Relaxed structures from a DFT study of a regular Si-Si bond near the interface of SiO2 on Si(001) under 1.5% biaxial compression

They can include metastable forms and reference structures, such as a clean host or a free molecule. Learned potentials proposed many of the starting structures, and made any amorphous part.

A periodic cell (H12O138Si266, charge +2), relaxed in HSE06:
416
Lattice="10.7253 10.7253 0 -10.7253 10.7253 0 0.5164 0.1638 30.357" pbc="T T T"
O -7.943 8.06 0.164
O 2.784 8.059 0.153
O -2.532 2.66 0.255
O -2.532 13.388 0.263
Si 1.633 6.981 0.612
Si -6.833 9.176 0.634
Si 3.907 9.168 0.613
Si -6.348 14.773 0.62
Si 4.361 14.758 0.622
Si 1.637 17.702 0.619
Si 1.273 1.284 0.72
Si 1.271 12.007 0.734
Si -1.423 3.723 0.836
Si -3.392 7.244 0.808
Si -1.721 8.952 0.789
Si -3.573 12.239 0.801
Si 7.15 12.237 0.79
Si -1.417 14.449 0.837
Si -3.381 17.972 0.802
Si -1.713 19.683 0.782
Si 2.792 5.314 1.856
Si 2.79 16.036 1.863
Si -2.521 5.424 2.016
Si -5.232 8.08 1.986
Si 0.101 8.078 2.005
Si 5.498 8.076 1.977
Si -7.935 10.757 1.988
Si 2.809 10.756 1.971
Si -2.515 16.152 2.013
Si 0.101 18.801 2.004
Si 8.186 10.67 2.147
Si -5.127 13.443 2.083
Si 5.596 13.435 2.077
Si 0.043 2.573 2.204
Si -2.533 10.672 2.156
Si 0.052 13.31 2.211
Si 1.478 4.02 3.348
Si 4.158 6.647 3.292
Si 4.153 17.369 3.297
Si -3.849 4.085 3.438
Si -1.147 6.683 3.421
Si -9.282 9.421 3.381
Si 1.455 9.428 3.371
Si -6.562 12.086 3.362
Si 4.166 12.08 3.36
Si -3.838 14.816 3.441
Si 1.479 14.751 3.36
Si -1.147 17.409 3.423
Si -3.987 9.414 3.459
Si 6.736 9.411 3.455
Si -1.223 11.975 3.572
Si 9.49 11.97 3.568
Si -2.566 8.035 4.745
Si 2.817 8.025 4.68
Si -7.912 13.415 4.742
Si 2.814 13.409 4.74
Si 2.809 18.741 4.685
Si -2.57 18.759 4.744
Si -2.566 2.686 4.817
Si 0.171 5.341 4.784
Si -5.258 5.372 4.774
Si -5.28 10.763 4.819
Si 5.444 10.759 4.817
Si -2.552 13.42 4.821
Si -5.247 16.109 4.77
Si 0.169 16.069 4.792
Si 0.168 10.681 4.869
Si 0.147 21.395 4.869
Si -3.904 6.707 6.137
Si 1.502 6.711 6.119
Si -6.616 9.36 6.117
Si 4.112 9.365 6.127
Si -9.245 12.072 6.149
Si 4.137 14.739 6.14
Si -6.576 14.753 6.13
Si 1.497 17.429 6.133
Si -1.19 4.007 6.152
Si -1.229 9.349 6.163
Si -3.911 12.091 6.172
Si 1.494 12.08 6.168
Si 6.803 12.085 6.177
Si -1.18 14.737 6.17
Si -3.898 17.439 6.15
Si -1.244 20.065 6.175
Si 0.127 2.663 7.531
Si -2.56 5.345 7.496
Si 2.823 5.375 7.512
Si -5.255 8.047 7.505
Si 0.133 8.018 7.504
Si 5.477 8.059 7.518
Si -7.936 10.702 7.507
Si -2.553 10.73 7.518
Si 2.805 10.71 7.53
Si 8.149 10.718 7.529
Si -5.245 13.429 7.525
Si 5.461 13.408 7.537
Si -2.548 16.081 7.512
Si 2.807 16.08 7.527
Si 0.118 18.729 7.516
Si 0.146 13.402 7.555
Si -6.59 12.061 8.847
Si 1.473 4.02 8.866
Si -1.214 6.681 8.857
Si 4.152 6.713 8.907
Si -3.911 9.391 8.87
Si 1.448 9.374 8.889
Si 6.801 9.397 8.916
Si -1.212 12.06 8.913
Si 4.141 12.052 8.906
Si 9.49 12.056 8.904
Si -3.884 14.749 8.897
Si 1.476 14.746 8.931
Si 6.817 14.746 8.882
Si -1.208 17.398 8.905
Si 4.149 17.418 8.896
Si 1.44 20.089 8.878
Si 0.122 5.343 10.226
Si -2.567 8.02 10.209
Si -5.256 10.751 10.221
Si -7.907 13.403 10.226
Si -2.571 18.747 10.244
Si 2.796 8.056 10.279
Si 0.125 10.707 10.279
Si 5.464 10.737 10.311
Si -2.554 13.411 10.288
Si 2.828 13.397 10.293
Si 8.122 13.391 10.271
Si -5.212 16.097 10.266
Si 0.116 16.069 10.308
Si 5.497 16.08 10.272
Si 2.773 18.746 10.255
Si 0.102 21.418 10.256
Si -1.259 4.046 11.585
Si -3.882 6.703 11.623
Si 1.447 6.674 11.608
Si -6.583 9.388 11.562
Si -1.258 9.351 11.593
Si 9.471 9.356 11.625
Si 1.489 12.041 11.643
Si -9.251 12.054 11.571
Si -3.94 12.072 11.625
Si -6.561 14.736 11.604
Si 4.118 9.4 11.687
Si 6.775 12.095 11.705
Si -1.224 14.738 11.698
Si 4.182 14.739 11.668
Si -3.88 17.421 11.663
Si 1.468 17.403 11.679
Si 0.088 2.665 12.871
Si -5.242 8.076 12.932
Si -7.927 10.703 12.946
Si -2.645 10.661 12.941
Si -2.554 5.367 13.024
Si 2.851 5.367 12.962
Si 0.055 7.976 12.951
Si 5.49 8.04 13.01
Si 8.099 10.665 12.994
Si 0.155 13.368 13.003
Si -5.234 13.45 13.037
Si 2.855 16.071 13.043
Si 0.048 18.721 13.009
Si 2.798 10.744 13.098
Si -2.576 16.088 13.089
Si 5.474 13.451 13.155
Si 1.416 4.033 14.22
Si -1.281 11.99 14.223
Si 9.476 12.058 14.237
Si 1.391 9.283 14.29
Si -6.499 11.969 14.341
Si 4.219 17.491 14.347
Si 1.454 20.059 14.286
Si -1.263 6.718 14.432
Si 4.171 6.697 14.387
Si -3.952 9.35 14.39
Si 6.779 9.361 14.44
Si 1.528 14.684 14.383
Si 4.124 12.094 14.544
Si -3.924 14.763 14.5
Si 6.874 14.838 14.5
Si -1.232 17.41 14.491
Si 2.527 2.368 15.408
Si -0.02 10.577 15.586
Si 10.847 10.73 15.564
Si 0.185 5.373 15.689
Si 2.787 8.051 15.681
Si -2.494 13.339 15.677
Si 8.271 13.378 15.729
Si 0.191 16.018 15.733
Si 2.778 18.764 15.673
Si -5.032 5.688 15.827
Si -2.613 8.066 15.834
Si -5.256 10.681 15.83
Si 5.426 5.394 15.895
Si 8.111 8.037 15.851
Si 5.498 10.731 15.862
Si 2.976 13.62 15.937
O 1.305 1.285 16.169
O 1.042 11.606 16.286
Si -0.783 3.738 16.989
Si 1.691 6.534 17.046
Si -0.813 14.328 16.951
Si 4.161 15.262 17.021
Si 1.747 17.172 17.032
O 2.663 2.942 17.095
Si -6.829 9.48 17.084
Si 3.91 9.506 17.088
Si -1.5 9.628 17.118
Si 9.324 9.641 17.105
Si -3.637 11.872 17.061
Si 7.153 11.872 17.125
Si 3.822 4.344 17.366
Si 6.68 6.92 17.44
Si 0.779 12.709 17.447
Si 0.979 2.32 17.494
Si -3.949 7.04 17.481
O 2.293 13.302 17.451
O -2.58 10.758 17.612
O 8.291 10.794 17.616
O 2.975 16.251 17.572
O 2.736 5.459 17.743
H -7.771 10.448 17.718
H 2.965 10.444 17.745
O 0.99 7.246 18.306
O -4.235 12.694 18.332
H -1.251 14.733 18.295
O 4.941 14.669 18.312
H -1.129 4.09 18.371
O 6.647 12.671 18.445
O 1.065 17.809 18.356
O -0.806 19.64 18.429
O -1 8.916 18.501
Si -5.49 8.423 18.636
Si 5.223 8.389 18.608
O -6.008 14.592 18.595
O 0.681 1.381 18.743
O 0.234 11.93 18.751
O -3.263 4.376 19.117
Si 6.2 14.078 19.105
O -3.38 15.093 19.091
O -1.355 17.092 19.089
Si -0.249 18.28 19.138
O -1.304 6.34 19.165
Si -0.306 7.618 19.177
Si -4.583 14.019 19.166
Si -2.909 16.645 19.333
Si -2.876 5.943 19.367
O 5.898 9.661 19.411
O -4.915 9.703 19.498
O -6.1 7.388 19.754
O 4.624 7.405 19.78
Si 0.18 1.264 20.326
Si -0.029 11.956 20.345
O 9.307 11.935 20.619
O 5.714 13.844 20.602
O 0.196 18.685 20.629
O 0.188 8.003 20.658
O -1.606 11.884 20.743
O -4.878 13.673 20.688
O -9.925 10.589 20.835
O 0.737 2.618 20.944
O -3.123 6.239 20.949
Si 5.59 10.288 20.884
O 0.683 10.631 20.947
O 4.551 11.518 20.915
O 0.586 13.331 20.875
O -3.104 16.921 20.926
Si -5.229 10.227 21.008
O -6.242 11.481 21.088
O 3.271 3.039 21.31
O 3.15 13.681 21.281
Si -6.29 7.495 21.369
Si 4.506 7.578 21.4
O 6.978 10.858 21.442
Si 4.605 13.045 21.459
Si 0.103 20.016 21.539
Si 0.055 9.299 21.619
Si -6.062 13.015 21.569
O 9.249 9.587 21.724
O -3.851 10.717 21.651
O 2.918 17.837 21.728
O 1.533 4.958 21.766
O 2.993 7.223 21.817
O -5.928 9.011 21.806
O 4.935 9.096 21.764
Si 8.531 11.031 21.754
O 1.426 15.616 21.774
Si 1.797 3.357 21.905
O -1.532 9.525 21.852
Si -2.29 10.951 21.89
Si 1.669 14.006 21.852
O -5.33 6.498 22.178
O 5.465 6.578 22.209
Si -3.82 5.993 22.403
Si -3.767 16.735 22.404
Si 2.303 6.047 22.682
Si 2.228 16.706 22.651
O -3.808 4.437 22.849
O -3.806 15.188 22.88
O 0.799 9.067 23.015
O 5.13 13.164 22.983
O 0.807 19.809 22.955
O -5.571 13.184 23.093
O 8.673 11.658 23.226
O -2.099 11.616 23.337
O 1.411 13.382 23.312
O 1.543 2.745 23.366
O 3.441 5.19 23.441
O 3.372 15.873 23.424
O -3.151 6.851 23.596
O -3.025 17.585 23.559
O 1.352 6.661 23.816
Si 6.126 14.131 23.825
O 1.307 17.39 23.774
Si -4.566 14.175 23.898
H 1.947 3.134 24.147
H 1.839 13.751 24.088
Si 0.644 8.043 24.25
Si 0.68 18.807 24.215
O -0.893 7.714 24.499
O -0.849 18.544 24.573
Si 8.032 11.866 24.697
O 7.139 13.205 24.657
O -3.552 13.263 24.741
Si -2.733 11.874 24.794
Si -2.295 7.106 24.948
O 5.279 14.984 24.903
Si 3.853 15.723 24.948
Si 3.885 5.047 24.98
O -5.405 15.051 24.962
Si -2.234 17.848 24.95
O 7.125 10.588 25.138
O -3.692 10.632 25.218
O 1.421 19.468 25.458
O 2.737 4.103 25.63
O 1.289 8.678 25.557
O 2.711 14.791 25.62
O 3.983 17.161 25.646
O 3.981 6.49 25.665
O 9.251 12.088 25.725
O -2.033 16.441 25.736
O -2.105 5.708 25.75
O -1.517 12.052 25.832
O -2.953 8.194 25.946
O 7.756 8.156 25.95
O -5.449 8.726 26.058
O 5.288 8.771 26.054
Si -3.984 9.402 26.235
Si 6.774 9.411 26.202
H 2.793 10.57 26.278
H -7.848 10.57 26.387
O 0.759 2.618 26.476
O 0.736 13.325 26.493
Si -6.31 7.533 26.751
Si 4.425 7.589 26.764
Si -8.613 9.381 26.768
Si 2.07 9.396 26.772
Si -0.741 2.168 26.91
Si 2.03 3.485 26.945
Si 2.013 14.193 26.944
Si -0.756 12.897 26.969
O -1.56 3.528 27.228
Si -1.891 5.114 27.241
Si -1.876 15.86 27.242
O -1.561 14.271 27.259
O 3.111 8.296 27.375
O 3.099 18.956 27.37
O -3.868 9.99 27.745
O 6.895 10.032 27.698
O -7.637 13.246 27.679
O 3.07 13.232 27.683
O -5.526 14.843 27.739
O 5.198 14.814 27.736
O 0.985 20.516 27.849
O 1.647 4.695 27.929
O -0.67 5.931 27.949
O -5.457 6.753 27.887
O 5.263 6.792 27.901
O 1.01 9.847 27.899
O 1.639 15.415 27.92
O -0.666 16.674 27.969
O -3.236 5.334 28.094
O -5.354 12.147 28.058
O 5.348 12.128 28.057
O -3.241 16.104 28.057
O 10.1 11.884 28.171
O -0.621 11.919 28.253
Si -6.191 13.49 28.344
Si 4.516 13.472 28.346
Si -4.801 16.134 28.418
Si 5.922 16.101 28.423
Si -4.628 10.918 28.828
Si 6.112 10.912 28.806
Si 0.572 5.444 28.869
Si 0.071 10.624 28.945
Si 10.806 10.613 28.895
Si 0.579 16.167 28.873
O 1.342 6.636 29.631
O -1.005 9.584 29.569
O 9.735 9.597 29.567
O -5.705 10.019 29.635
O 5.059 9.978 29.608
O 1.357 17.352 29.636
H -3.149 7.163 29.734
H -3.134 17.892 29.727
O 7.136 11.583 29.846
O -0.008 4.391 29.937
O -3.591 11.579 29.862
O -6.329 13.769 29.932
O 4.374 13.756 29.934
O -0.002 15.111 29.937
O -5.005 16.008 30.03
O 5.702 15.992 30.033
H 2.31 13.131 30.12
H 2.348 2.443 30.163
O -9.773 11.116 30.154
O 0.908 11.086 30.243
